Relaxed structures from a DFT study of the etch step (*Si)2SiCl2 + H2O(g) → (*Si)SiCl2(OH) + *SiH (H2O breaking the Si-Si back bond; once the site has reacted with 1 Cl2) on Si(100)-(2×1), with one Cl on each dimer atom

They can include metastable forms, forms that only their symmetry keeps from distorting, and reference structures, such as a clean host or a free molecule. Many lattices were held, and may come from another functional. Learned potentials proposed many of the starting structures, and made any amorphous part.

A slab (10 Cl, 18 H, 1 O and 56 Si atoms), relaxed in r2SCAN+rVV10 with the first 32 atoms held:
85
Lattice="10.8715 0 0 0 10.8715 0 0 0 25" pbc="T T F"
H 0.805 0.805 6.004
H 6.24 0.804 6
H 1.913 1.913 6.004
H 7.35 1.914 6
H 3.523 3.523 6.004
H 8.958 3.522 6
H 4.63 4.63 6.004
H 10.068 4.632 6
H 0.804 6.24 6
H 6.241 6.241 6.004
H 1.914 7.35 6
H 7.348 7.348 6.004
H 3.522 8.958 6
H 8.959 8.959 6.004
H 4.632 10.068 6
H 10.066 10.066 6.004
Si 0 0 6.927
Si 5.436 0 6.927
Si 2.718 2.718 6.927
Si 8.154 2.718 6.927
Si 0 5.436 6.927
Si 5.436 5.436 6.927
Si 2.718 8.154 6.927
Si 8.154 8.154 6.927
Si 4.077 1.359 8.286
Si 9.513 1.359 8.286
Si 1.359 4.077 8.286
Si 6.795 4.077 8.286
Si 4.077 6.795 8.286
Si 9.513 6.795 8.286
Si 1.359 9.513 8.286
Si 6.795 9.513 8.286
Si 8.143 0.016 9.641
Si 5.459 2.714 9.643
Si 10.852 2.729 9.626
Si 2.696 5.476 9.645
Si 0.04 8.14 9.643
Si 5.418 8.15 9.645
Si 2.752 10.824 9.632
Si 8.125 5.437 9.655
Si 1.35 1.313 10.884
Si 4.077 4.103 10.926
Si 9.53 9.509 10.924
Si 9.491 4.082 11.011
Si 6.728 6.781 11.014
Si 6.796 1.359 11.054
Si 1.4 6.842 11.094
Si 4.082 9.466 11.067
Si 2.715 2.685 12.145
Si 8.165 8.162 12.244
Si 0.022 10.861 12.267
Si 8.164 2.727 12.426
Si 5.327 5.433 12.405
Si 10.851 5.451 12.353
Si 5.461 10.819 12.413
Si 2.762 8.182 12.581
Si 1.427 4.053 13.51
Si 3.994 1.349 13.585
Si 9.63 1.37 13.694
Si 6.765 4.137 13.713
Si 9.482 6.838 13.672
Si 6.971 9.541 13.726
Si 1.329 9.628 13.823
H 2.509 4.913 14.032
Si 4.196 6.848 13.995
Si 2.188 0.669 14.948
Si 0.526 2.388 14.862
Si 5.311 2.73 14.889
Si 7.718 5.918 14.922
Si 10.366 8.629 14.901
Si 8.798 10.432 14.939
Si 6.163 7.758 14.972
O 1.563 5.908 15.915
Cl 3.909 3.684 16.046
Si 3.034 6.584 16.071
Cl 6.355 1.594 16.224
Cl 2.85 8.61 16.373
H 0.889 6.19 16.555
Cl 0.008 2.98 16.761
Cl 8.133 5.325 16.85
Cl 10.489 8.058 16.904
Cl 6.146 8.371 16.942
Cl 2.651 0.653 16.96
Cl 8.777 10.813 16.969
Cl 3.851 6.079 17.886

A slab (10 Cl, 18 H, 1 O and 56 Si atoms), relaxed in r2SCAN+rVV10 with the first 32 atoms held:
85
Lattice="10.8715 0 0 0 10.8715 0 0 0 25" pbc="T T F"
H 0.805 0.805 6.004
H 6.24 0.804 6
H 1.913 1.913 6.004
H 7.35 1.914 6
H 3.523 3.523 6.004
H 8.958 3.522 6
H 4.63 4.63 6.004
H 10.068 4.632 6
H 0.804 6.24 6
H 6.241 6.241 6.004
H 1.914 7.35 6
H 7.348 7.348 6.004
H 3.522 8.958 6
H 8.959 8.959 6.004
H 4.632 10.068 6
H 10.066 10.066 6.004
Si 0 0 6.927
Si 5.436 0 6.927
Si 2.718 2.718 6.927
Si 8.154 2.718 6.927
Si 0 5.436 6.927
Si 5.436 5.436 6.927
Si 2.718 8.154 6.927
Si 8.154 8.154 6.927
Si 4.077 1.359 8.286
Si 9.513 1.359 8.286
Si 1.359 4.077 8.286
Si 6.795 4.077 8.286
Si 4.077 6.795 8.286
Si 9.513 6.795 8.286
Si 1.359 9.513 8.286
Si 6.795 9.513 8.286
Si 2.724 0.003 9.623
Si 8.133 0.024 9.636
Si 5.462 2.706 9.64
Si 2.692 5.448 9.639
Si 0.022 8.128 9.635
Si 5.433 8.147 9.623
Si 10.848 2.743 9.665
Si 8.177 5.41 9.665
Si 4.077 4.079 10.927
Si 9.512 9.513 10.905
Si 1.367 1.369 10.955
Si 6.788 6.78 10.956
Si 4.079 9.51 10.972
Si 6.814 1.385 11.066
Si 9.511 4.074 11.125
Si 1.34 6.77 11.065
Si 10.82 0.031 12.239
Si 8.209 8.118 12.239
Si 2.804 2.677 12.281
Si 5.351 5.477 12.287
Si 2.676 8.225 12.35
Si 5.481 10.795 12.347
Si 8.096 2.761 12.541
Si 0.057 5.39 12.537
Si 6.933 9.477 13.649
Si 4.055 1.208 13.653
Si 4.099 6.943 13.665
Si 1.23 9.547 13.65
Si 9.583 1.346 13.768
Si 1.576 3.967 13.792
Si 6.574 4.182 13.795
Si 9.446 6.803 13.771
Si 2.219 0.368 14.897
Si 5.946 7.783 14.896
Si 10.34 8.654 14.925
Si 8.689 10.374 14.932
Si 0.585 2.167 14.968
Si 7.572 5.978 14.969
Si 5.241 2.632 15.063
Si 2.9 5.515 15.067
Cl 6.793 2.068 16.258
Cl 1.323 6.048 16.256
Cl 3.696 2.673 16.488
Cl 4.428 5.507 16.521
Cl 5.54 8.555 16.76
Cl 2.65 10.475 16.752
Cl 0.08 2.586 16.918
Cl 8.078 5.552 16.918
Cl 10.686 8.495 16.956
Cl 8.356 10.539 16.956
H 2.088 7.933 18.232
H 3.493 7.421 18.47
O 2.807 7.964 18.872

A slab (10 Cl, 18 H, 1 O and 56 Si atoms), relaxed in r2SCAN+rVV10 with the first 32 atoms held:
85
Lattice="10.8715 0 0 0 10.8715 0 0 0 25" pbc="T T F"
H 0.805 0.805 6.004
H 6.24 0.804 6
H 1.913 1.913 6.004
H 7.35 1.914 6
H 3.523 3.523 6.004
H 8.958 3.522 6
H 4.63 4.63 6.004
H 10.068 4.632 6
H 0.804 6.24 6
H 6.241 6.241 6.004
H 1.914 7.35 6
H 7.348 7.348 6.004
H 3.522 8.958 6
H 8.959 8.959 6.004
H 4.632 10.068 6
H 10.066 10.066 6.004
Si 0 0 6.927
Si 5.436 0 6.927
Si 2.718 2.718 6.927
Si 8.154 2.718 6.927
Si 0 5.436 6.927
Si 5.436 5.436 6.927
Si 2.718 8.154 6.927
Si 8.154 8.154 6.927
Si 4.077 1.359 8.286
Si 9.513 1.359 8.286
Si 1.359 4.077 8.286
Si 6.795 4.077 8.286
Si 4.077 6.795 8.286
Si 9.513 6.795 8.286
Si 1.359 9.513 8.286
Si 6.795 9.513 8.286
Si 2.723 0.006 9.624
Si 8.132 0.025 9.636
Si 5.461 2.706 9.64
Si 2.692 5.447 9.641
Si 0.022 8.128 9.635
Si 5.431 8.147 9.623
Si 10.849 2.743 9.666
Si 8.179 5.41 9.664
Si 4.076 4.076 10.929
Si 9.513 9.512 10.904
Si 1.369 1.372 10.96
Si 6.789 6.781 10.954
Si 4.075 9.511 10.969
Si 6.814 1.386 11.065
Si 9.513 4.077 11.126
Si 1.339 6.77 11.066
Si 10.82 0.031 12.239
Si 8.208 8.119 12.237
Si 2.808 2.676 12.293
Si 5.353 5.476 12.283
Si 2.672 8.23 12.349
Si 5.479 10.795 12.344
Si 8.095 2.766 12.539
Si 0.057 5.393 12.541
Si 6.929 9.479 13.644
Si 4.062 1.205 13.665
Si 4.102 6.946 13.653
Si 1.223 9.546 13.655
Si 9.58 1.35 13.764
Si 1.583 3.98 13.8
Si 6.572 4.181 13.798
Si 9.442 6.806 13.771
Si 2.216 0.369 14.898
Si 5.939 7.788 14.892
Si 10.33 8.657 14.93
Si 8.681 10.379 14.926
Si 0.586 2.172 14.956
Si 7.568 5.984 14.968
Si 5.245 2.635 15.076
Si 2.927 5.52 15.071
Cl 6.799 2.117 16.292
Cl 1.367 6.114 16.253
Cl 3.691 2.671 16.486
Cl 4.469 5.49 16.494
Cl 5.509 8.558 16.75
Cl 2.613 10.489 16.77
Cl 0.038 2.579 16.911
Cl 8.077 5.571 16.921
Cl 8.327 10.543 16.946
Cl 10.657 8.495 16.958
H 1.562 3.942 18.473
O 2.273 4.23 19.056
H 2.147 5.18 19.132

A slab (10 Cl, 18 H, 1 O and 56 Si atoms), relaxed in r2SCAN+rVV10 with the first 32 atoms held:
85
Lattice="10.8715 0 0 0 10.8715 0 0 0 25" pbc="T T F"
H 0.805 0.805 6.004
H 6.24 0.804 6
H 1.913 1.913 6.004
H 7.35 1.914 6
H 3.523 3.523 6.004
H 8.958 3.522 6
H 4.63 4.63 6.004
H 10.068 4.632 6
H 0.804 6.24 6
H 6.241 6.241 6.004
H 1.914 7.35 6
H 7.348 7.348 6.004
H 3.522 8.958 6
H 8.959 8.959 6.004
H 4.632 10.068 6
H 10.066 10.066 6.004
Si 0 0 6.927
Si 5.436 0 6.927
Si 2.718 2.718 6.927
Si 8.154 2.718 6.927
Si 0 5.436 6.927
Si 5.436 5.436 6.927
Si 2.718 8.154 6.927
Si 8.154 8.154 6.927
Si 4.077 1.359 8.286
Si 9.513 1.359 8.286
Si 1.359 4.077 8.286
Si 6.795 4.077 8.286
Si 4.077 6.795 8.286
Si 9.513 6.795 8.286
Si 1.359 9.513 8.286
Si 6.795 9.513 8.286
Si 8.132 0.025 9.634
Si 5.453 2.7 9.639
Si 2.693 5.451 9.64
Si 0.028 8.127 9.633
Si 5.42 8.153 9.617
Si 2.724 0.017 9.651
Si 10.852 2.734 9.663
Si 8.186 5.409 9.652
Si 4.072 4.075 10.926
Si 6.792 6.785 10.92
Si 9.526 9.52 10.896
Si 1.378 1.41 11
Si 4.068 9.492 10.994
Si 6.795 1.369 11.062
Si 9.508 4.06 11.106
Si 1.356 6.785 11.067
Si 10.852 0.009 12.247
Si 5.404 5.443 12.242
Si 8.172 8.152 12.203
Si 2.768 2.783 12.366
Si 2.719 8.178 12.408
Si 5.458 10.794 12.367
Si 8.098 2.733 12.517
Si 0.041 5.397 12.492
Si 4.004 1.221 13.647
Si 9.578 1.325 13.735
Si 4.179 6.825 13.664
Si 9.392 6.776 13.662
Si 1.234 9.509 13.696
Si 6.934 9.489 13.677
Si 6.597 4.144 13.771
Si 1.547 4.158 13.902
Si 2.149 0.416 14.908
Si 0.547 2.237 14.886
Si 7.581 5.935 14.939
Si 5.982 7.758 14.892
Si 10.287 8.556 14.862
Si 8.736 10.357 14.941
Si 5.224 2.618 15.02
Si 2.893 5.777 15.347
Cl 2.425 7.746 15.942
Cl 6.664 1.814 16.223
Cl 3.642 2.784 16.399
Cl 4.504 5.551 16.692
O 1.591 5.308 16.85
Cl 5.665 8.602 16.752
Cl 0.017 2.632 16.887
H 1.141 4.434 16.875
Cl 8.084 5.349 16.857
Cl 10.375 7.911 16.86
Cl 2.411 10.74 16.883
H 0.912 6.004 16.96
Cl 8.655 10.613 16.994

A slab (10 Cl, 18 H, 1 O and 56 Si atoms), relaxed in r2SCAN+rVV10 with the first 32 atoms held:
85
Lattice="10.8715 0 0 0 10.8715 0 0 0 25" pbc="T T F"
H 0.805 0.805 6.004
H 6.24 0.804 6
H 1.913 1.913 6.004
H 7.35 1.914 6
H 3.523 3.523 6.004
H 8.958 3.522 6
H 4.63 4.63 6.004
H 10.068 4.632 6
H 0.804 6.24 6
H 6.241 6.241 6.004
H 1.914 7.35 6
H 7.348 7.348 6.004
H 3.522 8.958 6
H 8.959 8.959 6.004
H 4.632 10.068 6
H 10.066 10.066 6.004
Si 0 0 6.927
Si 5.436 0 6.927
Si 2.718 2.718 6.927
Si 8.154 2.718 6.927
Si 0 5.436 6.927
Si 5.436 5.436 6.927
Si 2.718 8.154 6.927
Si 8.154 8.154 6.927
Si 4.077 1.359 8.286
Si 9.513 1.359 8.286
Si 1.359 4.077 8.286
Si 6.795 4.077 8.286
Si 4.077 6.795 8.286
Si 9.513 6.795 8.286
Si 1.359 9.513 8.286
Si 6.795 9.513 8.286
Si 2.722 0.006 9.623
Si 8.132 0.025 9.636
Si 5.461 2.706 9.641
Si 2.692 5.447 9.641
Si 0.022 8.128 9.635
Si 5.431 8.148 9.623
Si 10.849 2.743 9.667
Si 8.179 5.41 9.663
Si 4.077 4.076 10.929
Si 9.512 9.511 10.904
Si 1.369 1.372 10.96
Si 6.789 6.782 10.953
Si 4.075 9.512 10.97
Si 6.814 1.385 11.066
Si 9.512 4.077 11.127
Si 1.339 6.769 11.066
Si 10.819 0.031 12.24
Si 8.207 8.118 12.238
Si 2.809 2.675 12.293
Si 5.353 5.477 12.283
Si 2.672 8.23 12.348
Si 5.478 10.795 12.347
Si 8.094 2.766 12.541
Si 0.057 5.392 12.541
Si 6.927 9.477 13.645
Si 4.062 1.206 13.668
Si 4.102 6.946 13.653
Si 1.221 9.544 13.655
Si 9.579 1.349 13.766
Si 1.584 3.975 13.8
Si 6.571 4.181 13.799
Si 9.442 6.805 13.771
Si 2.215 0.365 14.898
Si 5.938 7.787 14.895
Si 10.327 8.658 14.929
Si 8.677 10.378 14.928
Si 0.586 2.169 14.959
Si 7.567 5.983 14.971
Si 5.246 2.635 15.081
Si 2.925 5.518 15.067
Cl 1.357 6.116 16.24
Cl 6.809 2.127 16.289
Cl 3.7 2.663 16.499
Cl 4.455 5.489 16.502
Cl 5.503 8.553 16.754
Cl 2.616 10.479 16.766
Cl 0.04 2.586 16.912
Cl 8.078 5.575 16.923
Cl 8.315 10.538 16.947
Cl 10.659 8.503 16.956
H 1.589 3.89 18.489
H 2.157 5.227 18.931
O 2.244 4.281 19.078

A slab (10 Cl, 18 H, 1 O and 56 Si atoms), relaxed in r2SCAN+rVV10 with the first 32 atoms held:
85
Lattice="10.8715 0 0 0 10.8715 0 0 0 25" pbc="T T F"
H 0.805 0.805 6.004
H 6.24 0.804 6
H 1.913 1.913 6.004
H 7.35 1.914 6
H 3.523 3.523 6.004
H 8.958 3.522 6
H 4.63 4.63 6.004
H 10.068 4.632 6
H 0.804 6.24 6
H 6.241 6.241 6.004
H 1.914 7.35 6
H 7.348 7.348 6.004
H 3.522 8.958 6
H 8.959 8.959 6.004
H 4.632 10.068 6
H 10.066 10.066 6.004
Si 0 0 6.927
Si 5.436 0 6.927
Si 2.718 2.718 6.927
Si 8.154 2.718 6.927
Si 0 5.436 6.927
Si 5.436 5.436 6.927
Si 2.718 8.154 6.927
Si 8.154 8.154 6.927
Si 4.077 1.359 8.286
Si 9.513 1.359 8.286
Si 1.359 4.077 8.286
Si 6.795 4.077 8.286
Si 4.077 6.795 8.286
Si 9.513 6.795 8.286
Si 1.359 9.513 8.286
Si 6.795 9.513 8.286
Si 8.142 0.016 9.641
Si 5.459 2.712 9.643
Si 10.852 2.729 9.624
Si 2.696 5.477 9.644
Si 0.038 8.141 9.643
Si 5.419 8.15 9.646
Si 2.755 10.821 9.631
Si 8.128 5.436 9.659
Si 1.345 1.306 10.876
Si 4.074 4.099 10.923
Si 9.525 9.507 10.927
Si 9.501 4.084 11.015
Si 6.726 6.779 11.017
Si 6.796 1.358 11.056
Si 1.402 6.846 11.094
Si 4.087 9.472 11.071
Si 2.707 2.679 12.133
Si 8.163 8.159 12.25
Si 0.02 10.858 12.267
Si 8.17 2.725 12.421
Si 5.323 5.427 12.403
Si 10.861 5.455 12.361
Si 5.462 10.825 12.425
Si 2.762 8.187 12.579
Si 1.434 4.045 13.511
Si 3.984 1.361 13.585
Si 9.628 1.365 13.694
Si 6.771 4.132 13.702
Si 9.487 6.839 13.679
Si 6.968 9.534 13.739
Si 1.328 9.631 13.826
Si 4.19 6.844 13.991
H 2.549 4.853 14.051
Si 0.521 2.388 14.86
Si 5.321 2.729 14.882
Si 7.72 5.91 14.917
Si 10.366 8.631 14.909
Si 8.797 10.431 14.947
Si 2.185 0.676 14.95
Si 6.157 7.742 14.976
O 1.497 5.961 15.81
Si 2.974 6.607 16.041
Cl 4.02 3.726 16.112
Cl 6.362 1.533 16.168
Cl 2.851 8.64 16.332
H 0.833 6.157 16.489
Cl 0.008 2.993 16.758
Cl 8.128 5.305 16.843
Cl 10.484 8.067 16.915
Cl 2.66 0.678 16.961
Cl 6.118 8.31 16.96
Cl 8.776 10.813 16.979
Cl 3.647 6.095 17.913

A slab (10 Cl, 18 H, 1 O and 56 Si atoms), relaxed in r2SCAN+rVV10 with the first 32 atoms held:
85
Lattice="10.8715 0 0 0 10.8715 0 0 0 25" pbc="T T F"
H 0.805 0.805 6.004
H 6.24 0.804 6
H 1.913 1.913 6.004
H 7.35 1.914 6
H 3.523 3.523 6.004
H 8.958 3.522 6
H 4.63 4.63 6.004
H 10.068 4.632 6
H 0.804 6.24 6
H 6.241 6.241 6.004
H 7.348 7.348 6.004
H 1.914 7.35 6
H 3.522 8.958 6
H 8.959 8.959 6.004
H 4.632 10.068 6
H 10.066 10.066 6.004
Si 0 0 6.927
Si 5.436 0 6.927
Si 2.718 2.718 6.927
Si 8.154 2.718 6.927
Si 0 5.436 6.927
Si 5.436 5.436 6.927
Si 2.718 8.154 6.927
Si 8.154 8.154 6.927
Si 4.077 1.359 8.286
Si 9.513 1.359 8.286
Si 1.359 4.077 8.286
Si 6.795 4.077 8.286
Si 4.077 6.795 8.286
Si 9.513 6.795 8.286
Si 1.359 9.513 8.286
Si 6.795 9.513 8.286
Si 8.138 0.012 9.641
Si 0.004 2.735 9.648
Si 5.442 2.695 9.643
Si 8.205 5.399 9.63
Si 2.677 5.458 9.644
Si 0.013 8.117 9.644
Si 5.424 8.174 9.623
Si 2.717 0.026 9.659
Si 4.054 4.08 10.923
Si 6.849 6.81 10.873
Si 9.519 9.502 10.928
Si 1.376 1.428 11.02
Si 4.069 9.523 11.015
Si 6.798 1.359 11.056
Si 9.552 4.066 11.072
Si 1.308 6.752 11.093
Si 5.474 5.451 12.128
Si 8.167 8.134 12.265
Si 10.864 10.866 12.254
Si 8.2 2.694 12.428
Si 2.731 2.831 12.407
Si 2.695 8.165 12.363
Si 5.429 10.854 12.418
Si 10.838 5.393 12.578
Si 4.11 6.722 13.509
Si 6.787 4.175 13.582
Si 9.491 1.191 13.745
Si 4.027 1.378 13.705
Si 6.79 9.399 13.691
Si 1.311 9.54 13.68
Si 9.393 6.827 13.825
Si 1.312 3.967 13.993
H 3.315 5.602 14.056
Si 2.245 0.432 14.919
Si 5.428 2.832 14.881
Si 7.474 5.971 14.948
Si 5.765 7.637 14.859
Si 10.389 8.661 14.91
Si 8.592 10.232 14.947
Si 0.416 2.002 14.981
O 2.171 6.684 15.777
Si 1.54 5.204 16.035
Cl 4.402 4.102 16.119
Cl 6.652 1.82 16.166
Cl 10.376 5.301 16.326
H 2.001 7.345 16.467
Cl 2.841 0.016 16.846
Cl 5.159 8.154 16.756
Cl 0.072 8.54 16.918
Cl 10.738 2.046 16.969
Cl 7.467 5.492 16.958
Cl 8.204 10.249 16.978
Cl 2.062 4.586 17.924
